Relaxed structures: GaAs0.125Sb0.875/Al0.25Ga0.75As0.25Sb0.75 on AlAs0.25Sb0.75(110)

Each layer is strained to the substrate's lattice, and an alloy is one quasirandom cell.

Bulk GaAs0.125Sb0.875, strained in its (110) plane (2 As, 16 Ga and 14 Sb atoms), relaxed in r2SCAN+rVV10:
32
Lattice="8.5419 0 0 0 12.08 0 0 0 8.5732" pbc="T T T"
Ga 4.258 0.027 1.079
Sb 2.119 4.501 1.082
Sb 6.423 4.502 1.088
Ga 0.003 6.041 1.075
Ga 4.267 6.018 1.085
Sb 2.119 10.597 1.087
Sb 6.424 10.594 1.09
Ga 0.016 0.108 1.172
As 0.02 1.54 3.235
Sb 4.261 1.534 3.236
Ga 6.505 2.942 3.219
Sb 0.017 7.522 3.235
Sb 4.252 7.52 3.232
Ga 6.405 9.035 3.23
Ga 2.136 9.062 3.211
Ga 2.049 3.022 3.303
Ga 0 0.086 5.262
As 2.115 4.499 5.339
Sb 6.421 4.504 5.341
Ga 4.171 5.934 5.343
Sb 2.117 10.595 5.339
Sb 6.426 10.593 5.341
Ga 4.272 0 5.36
Ga 0.095 5.958 5.361
Ga 2.127 3.101 7.402
Sb 0.015 1.532 7.487
Sb 4.252 1.535 7.488
Ga 6.409 3.022 7.497
Sb 0.017 7.522 7.486
Sb 4.252 7.524 7.483
Ga 2.118 9.087 7.499
Ga 6.423 9.062 7.486

Bulk Al0.25Ga0.75As0.25Sb0.75, strained in its (110) plane (4 Al, 4 As, 12 Ga and 12 Sb atoms), relaxed in r2SCAN+rVV10:
32
Lattice="8.5419 0 0 0 12.08 0 0 0 8.4754" pbc="T T T"
Al 8.535 0.145 0.941
Ga 4.271 6.01 1.04
Sb 2.133 10.632 1.049
Sb 2.138 4.482 1.062
Sb 6.402 4.483 1.058
Ga 8.54 6.007 1.069
Sb 6.404 10.616 1.058
Ga 4.275 0.12 1.154
As 4.276 1.563 3.22
Sb 8.538 1.569 3.201
Sb 4.279 7.486 3.212
Sb 8.538 7.49 3.212
Ga 6.42 9.044 3.192
Al 2.126 9.053 3.189
Al 2.238 3.014 3.291
Ga 6.318 3.018 3.273
Ga 4.276 0.072 5.211
As 2.138 4.477 5.3
As 6.404 4.472 5.297
Ga 4.275 5.852 5.318
Ga 8.538 5.854 5.286
Sb 2.133 10.63 5.3
Sb 6.405 10.614 5.297
Al 8.535 0.101 5.403
Ga 2.059 3.029 7.323
Ga 6.483 3.027 7.32
Sb 4.274 1.561 7.387
As 8.539 1.594 7.377
Sb 4.27 7.498 7.381
Sb 8.54 7.503 7.384
Ga 6.383 9.049 7.4
Ga 2.155 9.054 7.398

A superlattice of the two layers (8 Al, 12 As, 56 Ga and 52 Sb atoms), relaxed in r2SCAN:
128
Lattice="8.5419 0 0 0 12.08 0 0 0 34.0972" pbc="T T T"
Ga 4.267 0.025 1.03
Sb 6.45 4.477 1.047
Sb 2.098 10.625 1.038
Ga 0.008 0.196 1.071
Sb 2.092 4.475 1.084
Ga 4.268 5.955 1.102
Ga 0.002 6.051 1.079
Sb 6.446 10.62 1.08
As 0.022 1.54 3.2
Sb 4.256 1.53 3.203
Ga 6.506 2.937 3.192
Sb 0.022 7.54 3.227
Sb 4.245 7.529 3.203
Ga 6.408 9.048 3.216
Ga 2.13 9.096 3.178
Ga 2.045 3.022 3.302
Ga -0.001 0.083 5.224
Ga 4.272 0.009 5.339
As 2.117 4.508 5.328
Sb 6.417 4.518 5.306
Ga 0.097 5.968 5.346
Ga 4.166 5.955 5.325
Sb 2.12 10.599 5.325
Sb 6.421 10.597 5.329
Sb 0.011 1.54 7.447
Ga 2.124 3.107 7.386
Sb 4.253 1.547 7.471
Ga 6.408 3.038 7.47
Sb 0.015 7.528 7.477
Sb 4.253 7.535 7.467
Ga 2.117 9.093 7.489
Ga 6.423 9.071 7.475
Ga 4.259 0.044 9.647
Sb 2.119 4.509 9.637
Sb 6.42 4.509 9.647
Ga 0.002 6.046 9.638
Ga 4.266 6.027 9.635
Sb 2.119 10.612 9.645
Sb 6.422 10.605 9.648
Ga 0.013 0.12 9.709
Sb 4.26 1.543 11.818
As 0.019 1.555 11.763
Ga 6.504 2.955 11.788
Sb 0.017 7.531 11.796
Sb 4.251 7.528 11.779
Ga 6.404 9.043 11.786
Ga 2.135 9.074 11.771
Ga 2.048 3.033 11.857
Ga 0 0.111 13.783
As 2.11 4.506 13.893
Sb 6.425 4.513 13.919
Ga 4.168 5.929 13.876
Ga 0.098 5.98 13.933
Sb 2.107 10.607 13.898
Sb 6.434 10.606 13.891
Ga 4.271 12.079 13.945
Sb 0.019 1.541 16.004
Ga 2.139 3.107 15.953
Sb 4.25 7.539 15.989
Ga 6.407 9.066 16.027
Sb 4.251 1.532 16.089
Ga 6.401 3.022 16.08
Sb 0.02 7.534 16.075
Ga 2.136 9.106 16.064
Al 0.002 0.025 18.21
Sb 2.168 4.508 18.2
Sb 6.373 4.511 18.246
Ga 0.001 5.993 18.208
Ga 4.269 6.076 18.168
Sb 2.169 10.594 18.246
Sb 6.371 10.581 18.212
Ga 4.267 0.127 18.344
As 4.277 1.568 20.396
Sb 8.535 1.576 20.378
Al 2.241 3.019 20.432
Ga 6.313 3.029 20.449
Sb 4.283 7.475 20.39
Sb 8.535 7.472 20.362
Al 2.132 9.02 20.375
Ga 6.415 9.028 20.355
Ga 4.274 0.065 22.376
Ga 8.538 5.847 22.446
As 2.134 4.464 22.457
As 6.409 4.462 22.479
Ga 4.276 5.832 22.484
Sb 2.126 10.629 22.462
Sb 6.41 10.615 22.451
Al 8.535 0.11 22.582
Sb 4.274 1.551 24.548
Ga 2.06 3.019 24.486
Ga 6.484 3.015 24.494
Sb 4.27 7.49 24.543
Sb 8.541 7.498 24.541
As 8.54 1.584 24.566
Ga 6.384 9.045 24.555
Ga 2.155 9.05 24.558
Al 8.537 0.134 26.602
Sb 2.137 4.475 26.701
Sb 6.403 4.477 26.699
Ga 4.271 6.004 26.685
Ga 8.54 6.001 26.701
Sb 2.133 10.622 26.689
Sb 6.405 10.607 26.695
Ga 4.274 0.108 26.779
As 4.273 1.557 28.831
Sb 0 7.481 28.846
Al 2.125 9.047 28.829
Ga 6.424 9.036 28.832
Sb 8.539 1.552 28.871
Al 2.236 3.006 28.93
Ga 6.319 3.005 28.905
Sb 4.279 7.484 28.858
Ga 4.276 0.073 30.815
As 2.143 4.466 30.943
As 6.401 4.462 30.92
Ga 8.538 5.829 30.908
Sb 2.14 10.623 30.94
Sb 6.399 10.606 30.939
Ga 4.277 5.857 30.972
Al 8.536 0.084 31.082
Ga 6.498 3.023 32.939
Sb 4.279 1.562 32.977
Ga 2.048 3.009 32.966
Sb 8.539 7.489 32.989
Ga 2.141 9.032 33.027
Ga 6.401 9.042 33.046
As 8.537 1.577 33.063
Sb 4.275 7.479 33.067
